Relaxed structures: Sr2AlNbO6

In Sr2AlNbO6, every Al atom was replaced by Sc, Ga, In or La. Each began in the structure of Sr2AlNbO6, and the atoms and the lattice relaxed within its symmetry.

Sr2AlNbO6 (Fm-3m), relaxed in vdW-DF2 (VASP):
{"group": "Fm-3m", "cell": {"a": 7.952}, "sites": [["Al", "4a", 0, 0, 0], ["Nb", "4b", 0, 0, 0.5], ["O", "24e", 0, 0, 0.2455], ["Sr", "8c", 0.25, 0.25, 0.25]]}

Sr2ScNbO6 (Fm-3m), unstable to distortion according to a learned potential, relaxed in vdW-DF2 (VASP):
{"group": "Fm-3m", "cell": {"a": 8.257}, "sites": [["Nb", "4b", 0, 0, 0.5], ["O", "24e", 0, 0, 0.2558], ["Sc", "4a", 0, 0, 0], ["Sr", "8c", 0.25, 0.25, 0.25]]}

Sr2ScNbO6 (Fm-3m), unstable to distortion according to a learned potential, relaxed in r2SCAN+D3(BJ)-ATM (our DFT code):
{"group": "Fm-3m", "cell": {"a": 8.077}, "sites": [["Nb", "4b", 0, 0, 0.5], ["O", "24e", 0, 0, 0.2556], ["Sc", "4a", 0, 0, 0], ["Sr", "8c", 0.25, 0.25, 0.25]]}

Sr2ScNbO6 (Fm-3m), unstable to distortion according to a learned potential, relaxed in optB88-vdW (SIESTA):
{"group": "Fm-3m", "cell": {"a": 8.137}, "sites": [["Nb", "4b", 0, 0, 0.5], ["O", "24e", 0, 0, 0.2552], ["Sc", "4a", 0, 0, 0], ["Sr", "8c", 0.25, 0.25, 0.25]]}

Sr2GaNbO6 (Fm-3m), unstable to distortion according to a learned potential, relaxed in r2SCAN (our DFT code):
{"group": "Fm-3m", "cell": {"a": 7.893}, "sites": [["Ga", "4a", 0, 0, 0], ["Nb", "4b", 0, 0, 0.5], ["O", "24e", 0, 0, 0.2497], ["Sr", "8c", 0.25, 0.25, 0.25]]}

Sr2GaNbO6 (Fm-3m), unstable to distortion according to a learned potential, relaxed in vdW-DF2 (VASP):
{"group": "Fm-3m", "cell": {"a": 8.09}, "sites": [["Ga", "4a", 0, 0, 0], ["Nb", "4b", 0, 0, 0.5], ["O", "24e", 0, 0, 0.2509], ["Sr", "8c", 0.25, 0.25, 0.25]]}

Sr2GaNbO6 (Fm-3m), unstable to distortion according to a learned potential, relaxed in r2SCAN+D3(BJ)-ATM (our DFT code):
{"group": "Fm-3m", "cell": {"a": 7.877}, "sites": [["Ga", "4a", 0, 0, 0], ["Nb", "4b", 0, 0, 0.5], ["O", "24e", 0, 0, 0.2495], ["Sr", "8c", 0.25, 0.25, 0.25]]}

Sr2GaNbO6 (Fm-3m), unstable to distortion according to a learned potential, relaxed in optB88-vdW (SIESTA):
{"group": "Fm-3m", "cell": {"a": 7.971}, "sites": [["Ga", "4a", 0, 0, 0], ["Nb", "4b", 0, 0, 0.5], ["O", "24e", 0, 0, 0.2505], ["Sr", "8c", 0.25, 0.25, 0.25]]}

Sr2InNbO6 (Fm-3m), unstable to distortion according to a learned potential, relaxed in vdW-DF2 (VASP):
{"group": "Fm-3m", "cell": {"a": 8.362}, "sites": [["In", "4a", 0, 0, 0], ["Nb", "4b", 0, 0, 0.5], ["O", "24e", 0, 0, 0.2597], ["Sr", "8c", 0.25, 0.25, 0.25]]}

Sr2InNbO6 (Fm-3m), unstable to distortion according to a learned potential, relaxed in r2SCAN+D3(BJ)-ATM (our DFT code):
{"group": "Fm-3m", "cell": {"a": 8.158}, "sites": [["In", "4a", 0, 0, 0], ["Nb", "4b", 0, 0, 0.5], ["O", "24e", 0, 0, 0.2588], ["Sr", "8c", 0.25, 0.25, 0.25]]}

Sr2InNbO6 (Fm-3m), unstable to distortion according to a learned potential, relaxed in optB88-vdW (SIESTA):
{"group": "Fm-3m", "cell": {"a": 8.249}, "sites": [["In", "4a", 0, 0, 0], ["Nb", "4b", 0, 0, 0.5], ["O", "24e", 0, 0, 0.2594], ["Sr", "8c", 0.25, 0.25, 0.25]]}

Sr2LaNbO6 (Fm-3m), unstable to distortion according to a learned potential, relaxed in vdW-DF2 (VASP):
{"group": "Fm-3m", "cell": {"a": 8.77}, "sites": [["La", "4a", 0, 0, 0], ["Nb", "4b", 0, 0, 0.5], ["O", "24e", 0, 0, 0.27], ["Sr", "8c", 0.25, 0.25, 0.25]]}

Sr2LaNbO6 (Fm-3m), unstable to distortion according to a learned potential, relaxed in r2SCAN+D3(BJ)-ATM (our DFT code):
{"group": "Fm-3m", "cell": {"a": 8.588}, "sites": [["La", "4a", 0, 0, 0], ["Nb", "4b", 0, 0, 0.5], ["O", "24e", 0, 0, 0.2699], ["Sr", "8c", 0.25, 0.25, 0.25]]}

Sr2LaNbO6 (Fm-3m), unstable to distortion according to a learned potential, relaxed in optB88-vdW (SIESTA):
{"group": "Fm-3m", "cell": {"a": 8.647}, "sites": [["La", "4a", 0, 0, 0], ["Nb", "4b", 0, 0, 0.5], ["O", "24e", 0, 0, 0.2693], ["Sr", "8c", 0.25, 0.25, 0.25]]}

Sr2ScNbO6 (Fm-3m), held on the lattice of Sr2AlNbO6, relaxed in r2SCAN (our DFT code):
{"group": "Fm-3m", "cell": {"a": 7.787}, "sites": [["Nb", "4b", 0, 0, 0.5], ["O", "24e", 0, 0, 0.2536], ["Sc", "4a", 0, 0, 0], ["Sr", "8c", 0.25, 0.25, 0.25]]}

Sr2ScNbO6 (Fm-3m), held on the lattice of Sr2AlNbO6, relaxed in PBEsol (our DFT code):
{"group": "Fm-3m", "cell": {"a": 7.765}, "sites": [["Nb", "4b", 0, 0, 0.5], ["O", "24e", 0, 0, 0.2533], ["Sc", "4a", 0, 0, 0], ["Sr", "8c", 0.25, 0.25, 0.25]]}

Sr2ScNbO6 (Fm-3m), held on the lattice of Sr2AlNbO6, relaxed in vdW-DF2 (VASP):
{"group": "Fm-3m", "cell": {"a": 7.952}, "sites": [["Nb", "4b", 0, 0, 0.5], ["O", "24e", 0, 0, 0.2539], ["Sc", "4a", 0, 0, 0], ["Sr", "8c", 0.25, 0.25, 0.25]]}

Sr2ScNbO6 (Fm-3m), held on the lattice of Sr2AlNbO6, relaxed in r2SCAN+D3(BJ)-ATM (our DFT code):
{"group": "Fm-3m", "cell": {"a": 7.771}, "sites": [["Nb", "4b", 0, 0, 0.5], ["O", "24e", 0, 0, 0.2535], ["Sc", "4a", 0, 0, 0], ["Sr", "8c", 0.25, 0.25, 0.25]]}

Sr2ScNbO6 (Fm-3m), held on the lattice of Sr2AlNbO6, relaxed in optB88-vdW (SIESTA):
{"group": "Fm-3m", "cell": {"a": 7.855}, "sites": [["Nb", "4b", 0, 0, 0.5], ["O", "24e", 0, 0, 0.2533], ["Sc", "4a", 0, 0, 0], ["Sr", "8c", 0.25, 0.25, 0.25]]}
